Relaxed structures: Fm-3m Cu(111) on P21 Te2O5(100)

13 cells of Cu(111) on 2 of Te2O5(100), with [3-41] along [011]; the film is strained by +2.9% and +0.3% in the plane and −0.9% along its normal. The learned potential PET-MAD placed the film on the substrate, for up to three pairs of terminations. DFT then relaxed up to 6 Å on each side of the interface, with the rest of the substrate held and the rest of the film rigid, and the same atoms of each slab alone.

The interface (Cu78O80Te32), relaxed in r2SCAN+rVV10:
190
Lattice="4.6808 7.9026 0 -4.6808 7.9026 0 0 0 46.08" pbc="T T F"
O -2.977 5.208 6.832
O 1.704 5.208 6.832
O 0.927 2.917 8.024
O 0.928 10.819 8.024
Te 1.797 4.562 8.491
Te 1.797 12.464 8.491
Te 0.091 1.403 9.045
O -1.852 6.149 9.048
O 2.829 6.149 9.048
Te 0.091 9.305 9.045
O -2.901 8.504 9.212
O 1.78 8.504 9.212
O -1.591 3.527 9.514
O -1.59 11.43 9.514
O 0.649 5.089 9.953
O 0.65 12.991 9.953
O 0.486 2.457 10.627
Te -2.256 7.148 10.63
Te 2.425 7.148 10.63
O -0.583 8.008 10.586
O 4.097 8.008 10.586
O 0.486 10.359 10.627
Te -0.515 3.996 11.145
Te -0.515 11.899 11.145
O -1.377 5.565 11.656
O -1.377 13.467 11.656
O -1.627 2.798 12.185
O -1.627 10.7 12.185
O 0.733 4.26 12.578
O 0.733 12.162 12.578
O -3.696 9.383 13.219
O 0.985 9.383 13.219
Te -2.845 10.977 13.657
Te 1.836 10.977 13.657
O -1.902 4.661 14.159
Te 0.009 7.883 14.243
O -1.902 12.563 14.159
Te 0.009 15.786 14.243
O -3.029 6.994 14.328
O 1.652 6.994 14.328
O -1.616 9.974 14.799
O 3.064 9.974 14.799
O 0.724 3.552 15.188
O 0.724 11.454 15.188
Te -2.331 5.642 15.744
Te 2.349 5.642 15.744
O -0.688 6.532 15.659
O -0.688 14.434 15.659
O 0.438 0.963 15.828
O 0.438 8.865 15.828
Te -0.505 2.549 16.33
Te -0.505 10.452 16.33
O -1.356 4.142 16.768
O -1.356 12.045 16.768
O -1.63 9.309 17.395
O 3.051 9.309 17.395
O 0.71 2.811 17.776
O 0.71 10.713 17.776
O -3.696 7.978 18.402
O 0.985 7.978 18.402
Te -2.845 9.571 18.841
Te 1.836 9.571 18.841
O -1.902 3.255 19.342
O -1.902 11.157 19.342
Te 0.009 6.478 19.426
Te 0.009 14.38 19.426
O -3.029 5.588 19.512
O 1.652 5.588 19.512
O -1.616 8.568 19.982
O 3.064 8.568 19.982
O 0.724 2.146 20.371
O 0.724 10.049 20.371
O -0.688 5.126 20.842
O -0.688 13.029 20.842
Te -2.331 4.237 20.928
Te 2.349 4.237 20.928
O -4.242 7.459 21.011
O 0.438 7.459 21.011
Te -0.505 1.143 21.513
Te -0.505 9.046 21.513
O -1.356 2.736 21.952
O -1.356 10.639 21.952
O -1.609 7.896 22.642
O 3.072 7.882 22.574
O 0.728 9.315 22.935
O 0.722 1.404 22.969
O 1.033 6.545 23.499
O -3.754 6.542 23.609
Te 1.838 8.159 24
Te -2.891 8.129 24.061
O 1.389 3.972 24.351
Te -0.124 5.08 24.361
O 2.789 9.751 24.516
O 1.294 11.91 24.486
Te -0.232 13.018 24.61
O -1.869 9.635 24.742
O -1.693 6.993 25.192
O 3.071 7.188 25.177
O 0.724 8.579 25.505
O -3.971 8.6 25.601
O -0.981 3.938 25.863
O 0.525 5.905 26.008
Te 2.142 10.813 25.977
Te -2.697 10.8 26.051
O -1.082 11.758 26.072
O 0.317 13.825 26.252
Te -0.474 7.399 26.651
Te 4.058 7.633 26.822
O 3.284 9.49 27.148
O 2.369 6.933 27.751
O -1.932 9.742 27.756
O -1.416 6.072 27.945
Cu -1.108 2.049 29.081
Cu -1.825 4.449 29.093
Cu -1.419 11.18 29.1
Cu 2.531 5.633 29.16
Cu -2.563 6.943 29.247
Cu 1.752 8.144 29.169
Cu -0.687 8.791 29.199
Cu -3.266 9.364 29.161
Cu 1.09 10.583 29.217
Cu 0.353 12.962 29.222
Cu 0.699 3.862 29.254
Cu 0.032 6.27 29.317
Cu 4.424 7.518 29.347
Cu 0.294 2.376 31.173
Cu 2.158 4.251 31.173
Cu -0.392 4.833 31.244
Cu -2.9 5.457 31.22
Cu 1.433 6.671 31.23
Cu 3.201 8.511 31.223
Cu 0.711 9.09 31.182
Cu -1.829 9.719 31.218
Cu 2.52 10.954 31.157
Cu -0.048 11.535 31.193
Cu -0.736 13.964 31.248
Cu -1.091 7.311 31.252
Cu -3.583 7.908 31.257
Cu -0.767 3.407 33.24
Cu 1.046 5.239 33.246
Cu -1.481 5.852 33.246
Cu 2.839 7.076 33.243
Cu 2.112 9.51 33.222
Cu -0.394 10.105 33.227
Cu -2.94 10.723 33.212
Cu 1.392 11.925 33.225
Cu -1.129 12.53 33.248
Cu -0.044 0.986 33.259
Cu 0.332 7.683 33.261
Cu -2.194 8.292 33.266
Cu 0.684 14.361 33.257
Cu -1.121 1.984 35.273
Cu 0.679 3.807 35.273
Cu -1.841 4.415 35.273
Cu 2.479 5.631 35.273
Cu -0.041 6.239 35.273
Cu -2.561 6.847 35.273
Cu 4.28 7.455 35.273
Cu 1.759 8.063 35.273
Cu -0.761 8.671 35.273
Cu -3.281 9.278 35.273
Cu 1.039 10.494 35.273
Cu -1.481 11.102 35.273
Cu 0.319 12.926 35.273
Cu 0.309 2.37 37.285
Cu 2.109 4.194 37.285
Cu -0.411 4.802 37.285
Cu -2.932 5.41 37.285
Cu 1.389 6.626 37.285
Cu -1.131 7.234 37.285
Cu -3.652 7.841 37.285
Cu 3.189 8.449 37.285
Cu 0.669 9.057 37.285
Cu -1.851 9.665 37.285
Cu 2.469 10.881 37.285
Cu -0.051 11.489 37.285
Cu -0.771 13.92 37.285
Cu -0.065 0.939 39.288
Cu -0.785 3.371 39.288
Cu 1.015 5.195 39.288
Cu -1.505 5.803 39.288
Cu 2.815 7.018 39.288
Cu 0.295 7.626 39.288
Cu -2.225 8.234 39.288
Cu 2.095 9.45 39.288
Cu -0.425 10.058 39.288
Cu -2.946 10.666 39.288
Cu 1.375 11.881 39.288
Cu -1.145 12.489 39.288
Cu 0.655 14.313 39.288

The strained slab of Fm-3m Cu(111) alone (Cu78), relaxed in r2SCAN+rVV10:
78
Lattice="4.6808 7.9026 0 -4.6808 7.9026 0 0 0 24" pbc="T T F"
Cu -1.129 2.01 6.953
Cu 0.672 3.834 6.954
Cu -1.848 4.442 6.954
Cu 2.473 5.658 6.954
Cu -0.048 6.265 6.954
Cu -2.568 6.873 6.954
Cu 4.274 7.481 6.954
Cu 1.752 8.089 6.954
Cu -0.768 8.696 6.954
Cu -3.289 9.305 6.954
Cu 1.032 10.52 6.954
Cu -1.489 11.128 6.954
Cu 0.312 12.952 6.954
Cu 0.282 2.394 8.96
Cu 2.083 4.218 8.96
Cu -0.437 4.826 8.961
Cu -2.958 5.434 8.96
Cu 1.363 6.65 8.961
Cu -1.157 7.258 8.96
Cu -3.677 7.866 8.961
Cu 3.163 8.473 8.96
Cu 0.643 9.082 8.961
Cu -1.877 9.69 8.96
Cu 2.443 10.905 8.96
Cu -0.078 11.513 8.96
Cu -0.797 13.945 8.961
Cu -0.092 0.962 10.98
Cu -0.812 3.394 10.98
Cu 0.988 5.218 10.98
Cu -1.532 5.826 10.98
Cu 2.789 7.042 10.981
Cu 0.268 7.65 10.98
Cu -2.251 8.258 10.981
Cu 2.069 9.473 10.98
Cu -0.452 10.082 10.98
Cu -2.973 10.689 10.98
Cu 1.348 11.905 10.98
Cu -1.173 12.513 10.98
Cu 0.628 14.336 10.981
Cu 0.619 3.78 13.007
Cu -1.901 4.388 13.007
Cu 2.419 5.604 13.007
Cu -0.101 6.212 13.007
Cu -2.621 6.82 13.007
Cu 4.22 7.428 13.007
Cu 1.699 8.036 13.007
Cu -0.821 8.644 13.007
Cu -3.341 9.251 13.007
Cu 3.5 9.859 13.007
Cu 0.979 10.467 13.007
Cu -1.541 11.075 13.007
Cu 0.259 12.899 13.007
Cu 0.249 2.344 15.02
Cu 2.049 4.167 15.02
Cu -0.471 4.775 15.02
Cu -2.991 5.383 15.02
Cu 1.329 6.599 15.02
Cu -1.191 7.207 15.02
Cu -3.712 7.814 15.02
Cu 3.13 8.422 15.02
Cu 0.609 9.03 15.02
Cu -1.911 9.638 15.02
Cu 2.409 10.854 15.02
Cu -0.111 11.462 15.02
Cu -0.831 13.893 15.02
Cu -0.125 0.912 17.023
Cu -0.845 3.344 17.023
Cu 0.955 5.168 17.023
Cu -1.565 5.776 17.023
Cu 2.755 6.991 17.023
Cu 0.235 7.599 17.023
Cu -2.285 8.207 17.023
Cu 2.035 9.423 17.023
Cu -0.485 10.031 17.023
Cu -3.006 10.639 17.023
Cu 1.315 11.854 17.023
Cu -1.205 12.462 17.023
Cu 0.595 14.286 17.023

The interface (Cu78O80Te32), relaxed in r2SCAN+rVV10:
190
Lattice="4.6808 7.9026 0 -4.6808 7.9026 0 0 0 46.08" pbc="T T F"
O -2.385 4.751 6.716
O 2.295 4.751 6.716
O 0.811 2.86 7.978
O 0.811 10.763 7.978
Te 1.845 4.409 8.407
Te 1.845 12.311 8.407
O -1.935 6.081 8.949
O 2.746 6.081 8.949
Te -0.061 1.364 9.013
Te -0.061 9.267 9.013
O -3.087 8.374 9.117
O 1.593 8.374 9.117
O -1.648 3.404 9.543
O -1.648 11.306 9.543
O 0.617 5 9.823
O 0.617 12.902 9.823
Te -2.396 7.048 10.539
Te 2.284 7.048 10.539
O -0.77 7.997 10.542
O 3.911 7.997 10.542
O 0.459 2.379 10.59
O 0.459 10.282 10.59
Te -0.511 3.946 11.099
Te -0.511 11.849 11.099
O -1.383 5.524 11.56
O -1.383 13.427 11.56
O -1.602 2.778 12.186
O -1.602 10.681 12.186
O 0.756 4.254 12.507
O 0.756 12.156 12.507
O -3.696 9.383 13.185
O 0.985 9.383 13.185
Te -2.845 10.977 13.624
Te 1.836 10.977 13.624
O -1.902 4.661 14.125
O -1.902 12.563 14.125
Te 0.009 7.883 14.209
Te 0.009 15.786 14.209
O -3.029 6.994 14.295
O 1.652 6.994 14.295
O -1.616 9.974 14.765
O 3.064 9.974 14.765
O 0.724 3.552 15.154
O 0.724 11.454 15.154
O -0.688 6.532 15.625
O -0.688 14.434 15.625
Te -2.331 5.642 15.711
Te 2.349 5.642 15.711
O 0.438 0.963 15.795
O 0.438 8.865 15.795
Te -0.505 2.549 16.296
Te -0.505 10.452 16.296
O -1.356 4.142 16.735
O -1.356 12.045 16.735
O -1.63 9.309 17.361
O 3.051 9.309 17.361
O 0.71 2.811 17.742
O 0.71 10.713 17.742
O -3.696 7.978 18.368
O 0.985 7.978 18.368
Te -2.845 9.571 18.807
Te 1.836 9.571 18.807
O -1.902 3.255 19.309
O -1.902 11.157 19.309
Te 0.009 6.478 19.392
Te 0.009 14.38 19.392
O -3.029 5.588 19.478
O 1.652 5.588 19.478
O -1.616 8.568 19.949
O 3.064 8.568 19.949
O 0.724 2.146 20.338
O 0.724 10.049 20.338
O -0.688 5.126 20.809
O -0.688 13.029 20.809
Te -2.331 4.237 20.894
Te 2.349 4.237 20.894
O -4.242 7.459 20.978
O 0.438 7.459 20.978
Te -0.505 1.143 21.479
Te -0.505 9.046 21.479
O -1.356 2.736 21.918
O -1.356 10.639 21.918
O -1.657 7.917 22.531
O 3.048 7.878 22.524
O 0.716 9.289 22.934
O 0.707 1.403 22.953
O -3.802 6.529 23.454
O 0.912 6.544 23.511
Te -2.896 8.073 23.984
Te 1.837 8.103 23.977
O 1.421 4.019 24.524
Te -0.15 5.065 24.468
O 1.406 11.849 24.45
Te -0.132 12.926 24.457
O 2.807 9.661 24.572
O -1.895 9.575 24.757
O -1.667 6.955 24.969
O 2.985 7.043 25.103
O -4.049 8.539 25.526
O 0.68 8.62 25.511
O -0.971 3.919 25.991
Te 2.189 10.73 26.05
O -0.987 11.784 25.995
O 0.404 5.976 26.123
Te -2.565 10.796 26.113
O 0.488 13.795 26.05
Te -0.543 7.589 26.578
Te 4.205 7.482 26.713
O 3.326 9.468 27.248
O -1.477 9.865 27.711
O -3.499 7.601 27.971
O 0.801 7.804 28.118
Cu 2.991 9.914 29.142
Cu -2.827 6.225 29.209
Cu -2.199 8.743 29.21
Cu 0.434 9.387 29.236
Cu -1.362 11.164 29.18
Cu 0.739 2.691 29.34
Cu -1.036 4.441 29.283
Cu 1.51 5.015 29.32
Cu 2.33 7.392 29.259
Cu 1.175 11.748 29.297
Cu -0.661 13.513 29.336
Cu -0.328 6.784 29.386
Cu 0.047 0.217 29.484
Cu 1.853 8.924 31.242
Cu -0.336 1.646 31.341
Cu 0.395 4.076 31.32
Cu -1.425 5.873 31.296
Cu 1.145 6.496 31.343
Cu 3.622 7.093 31.348
Cu -3.137 7.718 31.339
Cu -0.686 8.333 31.286
Cu -2.469 10.127 31.294
Cu 0.038 10.735 31.261
Cu 2.566 11.309 31.268
Cu -1.748 12.538 31.292
Cu 0.782 13.185 31.306
Cu -0.702 3.066 33.335
Cu 1.828 3.662 33.328
Cu -2.492 4.873 33.324
Cu 0.024 5.495 33.33
Cu -1.754 7.315 33.348
Cu 0.751 7.94 33.319
Cu 3.255 8.533 33.345
Cu -3.58 9.142 33.339
Cu -1.049 9.751 33.332
Cu 1.462 10.354 33.314
Cu -0.328 12.17 33.322
Cu 0.393 14.611 33.329
Cu 2.551 6.084 33.354
Cu 0.029 0.239 35.363
Cu 0.749 2.671 35.363
Cu -1.052 4.495 35.363
Cu 1.469 5.103 35.363
Cu -2.852 6.318 35.363
Cu -0.332 6.926 35.363
Cu 2.189 7.534 35.363
Cu -2.132 8.75 35.363
Cu 0.389 9.358 35.363
Cu 2.909 9.966 35.363
Cu -1.412 11.182 35.363
Cu 1.109 11.79 35.363
Cu -0.692 13.613 35.363
Cu -0.342 1.676 37.376
Cu 0.379 4.108 37.376
Cu -1.422 5.932 37.376
Cu 1.099 6.54 37.376
Cu 3.619 7.147 37.376
Cu -3.222 7.755 37.376
Cu -0.702 8.363 37.376
Cu 1.819 8.971 37.376
Cu -2.502 10.187 37.376
Cu 0.019 10.795 37.376
Cu 2.539 11.403 37.376
Cu -1.782 12.618 37.376
Cu 0.739 13.226 37.376
Cu -0.716 3.107 39.379
Cu 1.805 3.715 39.379
Cu -2.516 4.931 39.379
Cu 0.004 5.539 39.379
Cu 2.525 6.147 39.379
Cu -1.796 7.363 39.379
Cu 0.724 7.971 39.379
Cu 3.245 8.578 39.379
Cu -3.596 9.186 39.379
Cu -1.076 9.794 39.379
Cu 1.445 10.402 39.379
Cu -0.356 12.226 39.379
Cu 0.364 14.657 39.379
